Relaxed crystal structures

Ti2AlN (P63/mmc), relaxed in OFR2:
{"group": "P6_3/mmc", "cell": {"a": 2.967, "c": 13.563}, "sites": [["Ti", "4f", "1/3", "2/3", 0.5857], ["Al", "2c", "1/3", "2/3", 0.25], ["N", "2a", 0, 0, 0]]}
